Relaxed structures from a DFT study of an adatom of Cu on free-standing monolayer 1T-SnS2

They can include metastable forms and reference structures, such as a clean host or a free molecule. Learned potentials proposed many of the starting structures, and made any amorphous part.

A slab (CuS72Sn36, charge -1), relaxed in HSE06:
109
Lattice="21.9573 0 0 -10.9787 19.0156 0 0 0 19" pbc="T T F"
S 2.174 1.254 7.855
S 19.786 1.254 7.854
S 10.98 16.507 7.855
S 5.541 1.059 8.132
S 16.417 1.059 8.13
S 0.001 4.254 8.091
S 3.688 4.269 8.131
S 18.27 4.269 8.13
S -1.829 7.416 8.129
S 1.829 7.416 8.128
S -3.661 10.563 8.142
S 0 10.57 8.136
S 3.662 10.563 8.142
S -5.471 13.724 8.13
S -1.825 13.731 8.136
S 1.825 13.731 8.135
S 5.471 13.724 8.128
S 9.126 13.688 8.13
S 12.833 13.688 8.131
S -7.294 16.889 8.093
S -3.642 16.892 8.13
S 0 16.905 8.142
S 3.642 16.892 8.128
S 7.295 16.888 8.09
S 9.167 1.063 8.156
S 12.791 1.063 8.155
S 7.336 4.235 8.156
S 10.979 4.227 8.17
S 14.623 4.235 8.155
S 5.504 7.407 8.155
S 9.151 7.394 8.17
S 12.808 7.394 8.17
S 16.454 7.408 8.155
S 7.316 10.545 8.155
S 10.979 10.546 8.155
S 14.642 10.546 8.156
Sn 0.001 0 8.608
Sn 3.661 0.004 9.533
Sn 18.298 0.003 9.531
Sn 1.833 3.168 9.532
Sn 20.125 3.168 9.531
Sn 9.152 15.845 9.531
Sn 12.806 15.844 9.533
Sn 7.327 -0.001 9.595
Sn 10.979 0.001 9.604
Sn 14.631 -0.001 9.593
Sn 5.493 3.171 9.585
Sn 9.149 3.169 9.618
Sn 12.809 3.169 9.617
Sn 16.466 3.171 9.584
Sn -3.662 6.346 9.593
Sn 0.001 6.341 9.572
Sn 3.663 6.346 9.593
Sn 7.319 6.339 9.617
Sn 10.979 6.339 9.622
Sn 14.64 6.339 9.617
Sn -5.49 9.507 9.604
Sn -1.828 9.508 9.585
Sn 1.829 9.508 9.584
Sn 5.491 9.507 9.603
Sn 9.149 9.508 9.617
Sn 12.809 9.508 9.618
Sn -7.314 12.672 9.595
Sn -3.659 12.678 9.586
Sn 0 12.677 9.586
Sn 3.659 12.678 9.584
Sn 7.315 12.671 9.593
Sn 10.979 12.674 9.585
Sn -5.487 15.845 9.574
Sn -1.83 15.846 9.586
Sn 1.831 15.846 9.585
Sn 5.488 15.845 9.572
S 3.65 2.108 10.997
S 18.308 2.107 10.995
S 0 2.26 11.018
S -1.832 5.29 11.01
S 1.832 5.291 11.01
S -3.658 8.459 11.046
S 0.001 8.456 11.034
S 3.659 8.459 11.045
S -5.482 11.618 11.046
S -1.829 11.621 11.037
S 1.83 11.621 11.036
S 5.483 11.618 11.045
S -7.313 14.785 11.012
S -3.656 14.788 11.035
S 0.001 14.79 11.037
S 3.656 14.788 11.033
S 7.313 14.784 11.01
S 10.978 14.801 10.997
S -9.024 17.887 11.018
S 9.022 17.886 11.018
S -5.481 17.957 11.012
S -1.823 17.955 11.046
S 1.825 17.955 11.046
S 5.482 17.957 11.01
Cu -0.001 0.001 11.146
S 7.32 2.123 11.055
S 10.979 2.111 11.066
S 14.639 2.122 11.054
S 5.498 5.278 11.054
S 9.15 5.283 11.069
S 12.809 5.282 11.069
S 16.46 5.277 11.054
S 7.318 8.452 11.066
S 10.979 8.451 11.069
S 14.64 8.452 11.066
S 9.157 11.616 11.054
S 12.801 11.616 11.055

A slab (CuS72Sn36, charge +2, net moment 1 μB), relaxed in rev-vdW-DF2:
109
Lattice="22.0974 0 0 -11.0487 19.1369 0 0 0 19" pbc="T T F"
S 2.073 1.119 7.783
S 20.024 1.118 7.782
S 5.549 1.052 8.049
S 16.549 1.051 8.049
S 0.001 4.219 7.995
S 3.75 4.295 7.983
S 7.393 4.271 8.045
S 14.703 4.271 8.044
S 18.348 4.296 7.981
S 11.049 16.956 8.049
S 9.214 1.066 8.06
S 12.883 1.066 8.06
S 11.048 4.271 8.066
S -1.842 7.435 8.066
S 1.842 7.435 8.067
S 5.543 7.465 8.072
S 9.215 7.467 8.087
S 12.882 7.468 8.086
S 16.554 7.466 8.07
S -3.685 10.628 8.105
S 0 10.619 8.101
S 3.685 10.627 8.106
S 7.377 10.652 8.113
S 11.049 10.658 8.116
S 14.72 10.653 8.112
S -5.529 13.822 8.127
S -1.842 13.804 8.105
S 1.843 13.804 8.105
S 5.529 13.821 8.127
S 9.215 13.86 8.148
S 12.882 13.861 8.147
S -7.371 16.996 8.136
S -3.686 16.993 8.093
S 0 16.996 8.078
S 3.686 16.993 8.093
S 7.372 16.995 8.136
Sn 0 0.197 8.625
Sn 1.93 3.239 9.391
Sn 20.167 3.24 9.389
Sn 5.575 3.2 9.507
Sn 9.221 3.197 9.549
Sn 12.876 3.197 9.549
Sn 16.522 3.2 9.506
Sn 0 6.392 9.541
Sn 3.707 6.4 9.536
Sn 18.39 6.401 9.534
Sn 0 19.133 9.548
Sn 7.379 6.391 9.559
Sn 11.049 6.39 9.574
Sn 14.718 6.391 9.558
Sn -5.528 9.573 9.584
Sn -1.841 9.569 9.586
Sn 1.841 9.569 9.587
Sn 5.528 9.572 9.586
Sn 9.209 9.575 9.602
Sn 12.889 9.575 9.601
Sn -7.352 12.749 9.617
Sn -3.671 12.748 9.602
Sn 0 12.75 9.598
Sn 3.671 12.748 9.603
Sn 7.352 12.749 9.618
Sn 11.049 12.756 9.622
Sn -5.481 15.929 9.621
Sn -1.828 15.937 9.577
Sn 1.828 15.937 9.578
Sn 5.482 15.929 9.62
Sn -7.27 19.113 9.569
Sn -3.639 19.13 9.557
Sn 3.64 19.13 9.557
Sn 7.271 19.113 9.568
Sn -9.163 15.933 9.669
Sn 9.162 15.932 9.67
S -0.002 1.928 10.712
S 18.459 2.131 10.949
S 3.638 2.13 10.952
S 7.361 2.132 11.026
S 11.049 2.127 11.038
S 14.736 2.132 11.025
S -1.83 5.248 10.979
S 1.83 5.249 10.98
S 5.513 5.294 11.019
S 9.203 5.315 11.046
S 12.895 5.315 11.045
S 16.585 5.294 11.017
S -3.676 8.478 11.059
S 0 8.471 11.059
S 3.676 8.478 11.061
S 7.36 8.499 11.07
S 11.049 8.51 11.077
S 14.738 8.499 11.069
S -5.511 11.683 11.093
S -1.836 11.678 11.084
S 1.835 11.678 11.085
S 5.511 11.682 11.094
S 9.204 11.709 11.101
S 12.893 11.709 11.1
S -7.328 14.874 11.127
S -3.657 14.877 11.092
S 0 14.882 11.075
S 3.657 14.878 11.092
S 7.328 14.873 11.127
S 11.049 14.932 11.11
S -5.472 18.088 11.071
S -1.824 18.077 11.053
S 1.825 18.077 11.053
S 5.474 18.088 11.071
S -9.024 18.035 11.186
S 9.025 18.035 11.182
Cu 11.049 18.859 11.218

A slab (CuS72Sn36, charge +1), relaxed in r2SCAN+rVV10:
109
Lattice="21.931 0 0 -10.9655 18.9928 0 0 0 19" pbc="T T F"
S 1.962 1.135 7.875
S 19.97 1.133 7.877
S 10.965 16.72 7.865
S 5.488 1.054 8.045
S 9.138 1.056 8.042
S 12.794 1.056 8.042
S 16.444 1.054 8.046
S 7.312 4.221 8.04
S 10.966 4.22 8.04
S 14.62 4.22 8.04
S 5.484 7.383 8.045
S 9.138 7.384 8.041
S 12.793 7.383 8.04
S 16.448 7.383 8.045
S -3.656 10.548 8.041
S 0 10.549 8.042
S 3.656 10.548 8.041
S 7.311 10.547 8.042
S 10.965 10.546 8.037
S 14.62 10.547 8.041
S -5.482 13.716 8.044
S -1.828 13.715 8.039
S 1.828 13.715 8.039
S 5.482 13.716 8.045
S 9.133 13.71 8.041
S 12.798 13.709 8.041
S -3.656 16.881 8.044
S 0 16.883 8.038
S 3.656 16.881 8.045
S 0 4.22 8.067
S 3.655 4.224 8.05
S 18.277 4.224 8.05
S -1.826 7.384 8.051
S 1.826 7.384 8.051
S -7.309 16.881 8.056
S 7.309 16.881 8.057
Sn 10.968 18.984 8.666
Sn -1.842 3.219 9.532
Sn 1.842 3.22 9.531
Sn 5.499 3.174 9.507
Sn 9.143 3.167 9.509
Sn 12.788 3.167 9.509
Sn 16.432 3.174 9.508
Sn 7.315 6.332 9.511
Sn 10.966 6.33 9.507
Sn 14.616 6.332 9.511
Sn -3.662 6.352 9.52
Sn 0 6.362 9.53
Sn 3.663 6.352 9.52
Sn -5.482 9.495 9.51
Sn -1.828 9.504 9.511
Sn 1.828 9.504 9.511
Sn 5.482 9.495 9.51
Sn 9.138 9.489 9.509
Sn 12.793 9.489 9.508
Sn -7.295 12.642 9.513
Sn 7.295 12.642 9.514
Sn 10.966 12.64 9.502
Sn -3.647 12.655 9.508
Sn 0 12.66 9.505
Sn 3.647 12.655 9.508
Sn -9.097 15.782 9.517
Sn -5.455 15.81 9.521
Sn -1.819 15.822 9.506
Sn 1.819 15.821 9.506
Sn 5.455 15.809 9.522
Sn 9.097 15.783 9.517
Sn -7.254 18.977 9.522
Sn -3.632 18.987 9.514
Sn 0 18.99 9.508
Sn 3.632 18.987 9.515
Sn 7.255 18.977 9.523
S 10.966 14.803 10.949
S 3.629 2.091 10.957
S 7.306 2.107 10.976
S 10.966 2.107 10.975
S 14.625 2.107 10.976
S 18.302 2.091 10.958
S 0 2.199 10.982
S -1.835 5.303 10.995
S 1.835 5.303 10.995
S 5.48 5.27 10.979
S 9.138 5.274 10.976
S 12.794 5.274 10.975
S 16.451 5.27 10.979
S 7.31 8.441 10.977
S 10.966 8.441 10.975
S 14.621 8.441 10.976
S -3.657 8.45 10.982
S 0 8.457 10.987
S 3.657 8.45 10.983
S -5.476 11.601 10.979
S -1.825 11.608 10.977
S 1.825 11.608 10.977
S 5.476 11.601 10.979
S 9.14 11.611 10.974
S 12.791 11.611 10.973
S -7.291 14.753 10.985
S -3.643 14.764 10.981
S 0 14.769 10.975
S 3.642 14.764 10.982
S 7.291 14.752 10.985
S -9.072 17.896 10.96
S -5.457 17.927 10.986
S -1.819 17.932 10.978
S 1.819 17.932 10.978
S 5.456 17.927 10.987
S 9.068 17.894 10.965
Cu -0.003 0.007 11.135

A slab (CuS72Sn36, charge +1), relaxed in rev-vdW-DF2:
109
Lattice="22.0974 0 0 -11.0487 19.1369 0 0 0 19" pbc="T T F"
S 1.994 1.149 7.865
S 20.106 1.148 7.868
S 11.048 16.839 7.873
S 7.368 4.254 8.05
S 14.73 4.253 8.05
S 5.528 1.061 8.059
S 9.207 1.065 8.054
S 12.891 1.065 8.054
S 16.572 1.061 8.06
S 0 4.255 8.069
S 3.684 4.257 8.057
S 11.049 4.253 8.051
S 18.413 4.256 8.056
S -1.841 7.442 8.057
S 1.841 7.442 8.057
S 5.526 7.441 8.054
S 9.207 7.443 8.052
S 12.89 7.442 8.051
S 16.571 7.441 8.053
S -3.684 10.631 8.051
S 0 10.631 8.051
S 3.684 10.631 8.051
S 7.368 10.632 8.055
S 11.048 10.631 8.052
S 14.729 10.632 8.054
S -5.525 13.823 8.06
S -1.842 13.822 8.052
S 1.842 13.821 8.052
S 5.525 13.823 8.061
S 9.205 13.821 8.062
S 12.892 13.821 8.061
S -7.364 17.009 8.074
S -3.685 17.01 8.06
S 0 17.012 8.052
S 3.684 17.009 8.06
S 7.364 17.008 8.076
Sn 0.003 0.003 8.626
Sn 11.049 -0.001 9.539
Sn 5.541 3.199 9.536
Sn 9.212 3.192 9.539
Sn 12.885 3.193 9.539
Sn 16.556 3.198 9.536
Sn -3.69 6.401 9.545
Sn 3.69 6.402 9.546
Sn 7.371 6.382 9.539
Sn 11.049 6.379 9.536
Sn 14.727 6.382 9.538
Sn -5.523 9.569 9.539
Sn -1.842 9.578 9.538
Sn 1.842 9.578 9.538
Sn 5.523 9.569 9.54
Sn 9.207 9.563 9.541
Sn 12.89 9.563 9.54
Sn -7.35 12.741 9.548
Sn 7.35 12.741 9.549
Sn 11.049 12.739 9.54
Sn -3.675 12.753 9.54
Sn 0 12.758 9.536
Sn 3.675 12.753 9.54
Sn -1.833 15.943 9.54
Sn 1.833 15.943 9.54
Sn -3.659 19.132 9.547
Sn 3.66 19.132 9.547
Sn -1.856 3.247 9.554
Sn 1.855 3.246 9.554
Sn 0 6.412 9.554
Sn -9.166 15.908 9.561
Sn -5.496 15.93 9.558
Sn 5.495 15.931 9.559
Sn 9.164 15.908 9.563
Sn -7.309 19.12 9.558
Sn 7.312 19.12 9.561
S 3.652 2.11 11.004
S 7.36 2.126 11.025
S 11.049 2.125 11.025
S 14.737 2.126 11.025
S 18.445 2.111 11.005
S -0.001 2.21 11.016
S -1.848 5.345 11.037
S 1.848 5.344 11.037
S 5.521 5.311 11.025
S 9.207 5.315 11.023
S 12.891 5.316 11.023
S 16.577 5.312 11.024
S -3.684 8.514 11.028
S 0 8.521 11.032
S 3.684 8.514 11.029
S 7.364 8.506 11.025
S 11.049 8.505 11.024
S 14.733 8.506 11.024
S -5.516 11.688 11.03
S -1.839 11.696 11.026
S 1.839 11.696 11.026
S 5.516 11.688 11.03
S 9.209 11.699 11.027
S 12.889 11.699 11.027
S -7.344 14.863 11.042
S -3.669 14.876 11.035
S 0 14.881 11.027
S 3.668 14.876 11.035
S 7.343 14.862 11.043
S 11.049 14.918 11.01
S -9.132 18.031 11.024
S 9.128 18.029 11.031
S -5.495 18.066 11.041
S -1.832 18.07 11.03
S 1.832 18.07 11.029
S 5.495 18.066 11.041
Cu 11.045 19.133 11.135

A slab (CuS72Sn36, net moment 1 μB), relaxed in rev-vdW-DF2:
109
Lattice="22.0974 0 0 -11.0487 19.1369 0 0 0 19" pbc="T T F"
S 2.052 1.183 7.869
S 20.046 1.183 7.868
S 11.049 16.767 7.873
S 5.528 1.059 8.095
S 9.211 1.063 8.089
S 12.885 1.063 8.088
S 16.568 1.059 8.092
S 11.048 4.249 8.082
S 0 4.264 8.093
S 3.683 4.258 8.091
S 7.367 4.253 8.082
S 14.729 4.254 8.081
S 18.414 4.258 8.09
S -1.835 7.45 8.087
S 1.835 7.45 8.087
S 5.527 7.446 8.085
S 9.204 7.445 8.083
S 12.893 7.445 8.082
S 16.57 7.446 8.086
S -3.683 10.633 8.087
S 0 10.633 8.087
S 3.682 10.633 8.086
S 7.364 10.629 8.088
S 11.049 10.631 8.085
S 14.733 10.629 8.089
S -5.516 13.824 8.095
S -1.842 13.822 8.091
S 1.841 13.822 8.089
S 5.515 13.824 8.092
S 9.203 13.819 8.096
S 12.895 13.82 8.098
S -7.356 17.004 8.101
S -3.681 17.001 8.095
S -0.001 17.01 8.089
S 3.68 17.001 8.092
S 7.356 17.004 8.098
Sn 0 0 8.622
Sn 11.049 0 9.574
Sn -1.844 3.218 9.578
Sn 1.843 3.218 9.579
Sn 5.532 3.195 9.57
Sn 9.209 3.19 9.571
Sn 12.888 3.19 9.57
Sn 16.564 3.194 9.568
Sn -3.686 6.391 9.576
Sn 0 6.4 9.583
Sn 3.685 6.391 9.576
Sn 7.367 6.38 9.57
Sn 11.048 6.379 9.565
Sn 14.73 6.38 9.569
Sn -5.524 9.569 9.573
Sn -1.842 9.573 9.572
Sn 1.842 9.573 9.571
Sn 5.524 9.569 9.571
Sn 9.207 9.567 9.572
Sn 12.89 9.567 9.572
Sn -7.357 12.75 9.583
Sn 7.356 12.75 9.581
Sn 11.048 12.748 9.574
Sn -3.679 12.755 9.576
Sn 0 12.758 9.573
Sn 3.679 12.756 9.574
Sn -9.184 15.932 9.587
Sn -5.507 15.937 9.592
Sn -1.837 15.946 9.577
Sn 1.837 15.946 9.575
Sn 5.506 15.937 9.589
Sn 9.183 15.932 9.584
Sn -7.34 19.124 9.585
Sn -3.671 19.133 9.582
Sn 3.671 19.133 9.579
Sn 7.34 19.124 9.582
S 3.664 2.118 11.039
S 18.433 2.117 11.038
S 11.048 14.906 11.044
Cu -0.002 0.001 11.132
S 7.365 2.136 11.06
S 11.049 2.128 11.057
S 14.732 2.135 11.058
S -0.001 2.236 11.08
S -1.846 5.337 11.062
S 1.845 5.337 11.063
S 5.53 5.313 11.058
S 9.207 5.316 11.052
S 12.89 5.316 11.052
S 16.566 5.312 11.057
S -3.686 8.514 11.059
S 0 8.518 11.064
S 3.686 8.514 11.059
S 7.365 8.505 11.056
S 11.048 8.505 11.054
S 14.731 8.504 11.056
S -5.518 11.686 11.063
S -1.841 11.693 11.061
S 1.842 11.694 11.06
S 5.517 11.686 11.062
S 9.213 11.69 11.062
S 12.883 11.69 11.062
S -7.35 14.87 11.071
S -3.671 14.877 11.07
S 0 14.884 11.062
S 3.671 14.877 11.068
S 7.349 14.87 11.069
S -9.114 18.02 11.086
S 9.112 18.02 11.084
S -5.504 18.068 11.07
S -1.831 18.073 11.064
S 1.832 18.073 11.062
S 5.504 18.068 11.067

A slab (CuS72Sn36, charge -1), relaxed in rev-vdW-DF2:
109
Lattice="22.0974 0 0 -11.0487 19.1369 0 0 0 19" pbc="T T F"
S 2.127 1.229 7.872
S 19.971 1.23 7.87
S 11.049 16.682 7.869
S 5.539 1.065 8.125
S 9.222 1.07 8.132
S 12.874 1.071 8.131
S 16.557 1.065 8.122
S 11.048 4.248 8.14
S 0 4.272 8.111
S 3.691 4.265 8.126
S 7.373 4.258 8.133
S 14.723 4.258 8.133
S 18.406 4.266 8.125
S 9.202 7.445 8.14
S 12.895 7.445 8.14
S -1.832 7.457 8.12
S 1.831 7.457 8.12
S 5.537 7.452 8.133
S 16.559 7.452 8.134
S -3.686 10.63 8.124
S -0.001 10.629 8.118
S 3.685 10.629 8.121
S 7.364 10.614 8.13
S 11.049 10.622 8.131
S 14.734 10.615 8.133
S -5.507 13.822 8.119
S -1.844 13.822 8.118
S 1.842 13.822 8.115
S 5.506 13.822 8.114
S 9.201 13.807 8.121
S 12.897 13.808 8.123
S -7.35 17.002 8.109
S -3.676 16.995 8.119
S -0.001 17.014 8.121
S 3.674 16.996 8.114
S 7.35 17.002 8.104
Sn 0 0 8.614
Sn 7.37 -0.002 9.615
Sn 11.048 0.002 9.614
Sn 14.726 -0.002 9.612
Sn -1.841 3.201 9.592
Sn 1.84 3.2 9.593
Sn 5.528 3.192 9.611
Sn 9.207 3.189 9.625
Sn 12.89 3.189 9.624
Sn 16.569 3.192 9.61
Sn -3.684 6.385 9.616
Sn 0 6.39 9.612
Sn 3.683 6.385 9.616
Sn 7.365 6.379 9.625
Sn 11.048 6.379 9.627
Sn 14.732 6.38 9.626
Sn -5.526 9.568 9.617
Sn -1.842 9.57 9.605
Sn 1.841 9.57 9.604
Sn 5.525 9.568 9.614
Sn 9.206 9.569 9.623
Sn 12.89 9.569 9.625
Sn -7.362 12.755 9.614
Sn -3.683 12.758 9.604
Sn 0 12.758 9.599
Sn 3.682 12.758 9.6
Sn 7.361 12.755 9.611
Sn 11.048 12.754 9.607
Sn -9.198 15.943 9.59
Sn -5.516 15.942 9.609
Sn -1.841 15.947 9.603
Sn 1.84 15.947 9.6
Sn 5.515 15.942 9.604
Sn 9.197 15.943 9.587
Sn -7.357 19.131 9.591
Sn 7.356 19.131 9.588
Cu 22.094 0.001 11.131
S 3.668 2.117 11.069
S 7.365 2.141 11.106
S 11.048 2.124 11.108
S 14.732 2.141 11.104
S 18.429 2.117 11.067
S -0.001 2.244 11.109
S -1.837 5.327 11.09
S 1.836 5.328 11.091
S 5.537 5.309 11.107
S 9.202 5.314 11.11
S 12.894 5.313 11.11
S 16.56 5.308 11.106
S -3.685 8.518 11.099
S 0 8.517 11.095
S 3.684 8.518 11.098
S 7.363 8.507 11.108
S 11.048 8.511 11.109
S 14.733 8.507 11.109
S -5.515 11.689 11.098
S -1.844 11.694 11.089
S 1.845 11.694 11.087
S 5.514 11.689 11.094
S 9.219 11.689 11.103
S 12.876 11.689 11.105
S -7.354 14.884 11.088
S -3.674 14.879 11.093
S 0.001 14.888 11.087
S 3.674 14.879 11.089
S 7.352 14.884 11.084
S 11.047 14.902 11.065
S -9.107 18.015 11.106
S 9.104 18.014 11.104
S -5.518 18.064 11.089
S -1.831 18.069 11.097
S 1.831 18.069 11.095
S 5.517 18.063 11.085
